LiMgAg2Au3 (C2)

This crystal was derived from CaMgAg5 (I-4m2; itself a constructed crystal) by replacing 60% of the Ag by Au in an ordered pattern, then replacing Ca by Li.

How was it computed?
Structure relaxed by r2SCAN in a DFT program. Relaxed separately: PBEsol and the machine-learned potential MACE-MPA-0.

Computing times, on virtual CPUs of a shared AMD EPYC server
Method | k-points | One run
r2SCAN | 8×8×8 | 3.4 min on 1 CPU
PBEsol | 8×8×8 | 1.7 min on 1 CPU
HSE06 | 7×7×7 | 77 s on 8 CPUs
HSE12s | 7×7×7 | 71 s on 8 CPUs
MACE-MPA-0 | n/a | under 1 s on 1 CPU
One run is the wall time to compute the 7-atom cell from scratch, at fixed geometry with those k-points, plus any analysis of its bands, orbitals and charges, which differs between methods.

The density of states is a broadened average over interpolated bands, and can be 20% or more from the value at the Fermi level itself.

Where are the atoms?
The crystal is monoclinic (C2). Its primitive cell in POSCAR format:
LiMgAg2Au3
1.0
-3.4242 3.4242 2.661
3.4733 -3.4733 2.7957
3.4008 3.4499 -2.7284
Mg Li Ag Au
1 1 2 3
Direct
0.7476 0.2476 0.4952
0.0082 0.0082 0.0164
0.2493 0.7493 0.4986
0.6985 0.6985 0.3969
0.2983 0.2983 0.5967
0.7092 0.285 0.9981
0.2889 0.7131 0.9981

What is known of its stability?
At 0 K, PBEsol finds no imaginary vibration at the zone centre, though MACE-MPA-0 finds it unstable, with imaginary vibration at the zone centre (down to 41i cm⁻¹).

What does the calculation predict?
Property | r2SCAN | PBEsol | MACE-MPA-0
Formation energy (eV/atom) | −0.263 | −0.244 | −0.269
Volume per atom (Å³) | 18.41 | 17.93 | 19.23
Bulk modulus (GPa) | 84 | 92 | n/a
Density of states at E_F (states/eV per atom) | 0.25 | 0.25 | n/a
Shear modulus (GPa) | 24 | 28 | n/a
Debye temperature from elasticity (K) | 189 | 205 | n/a

It has no band gap in r2SCAN. It has none in HSE06 or HSE12s either.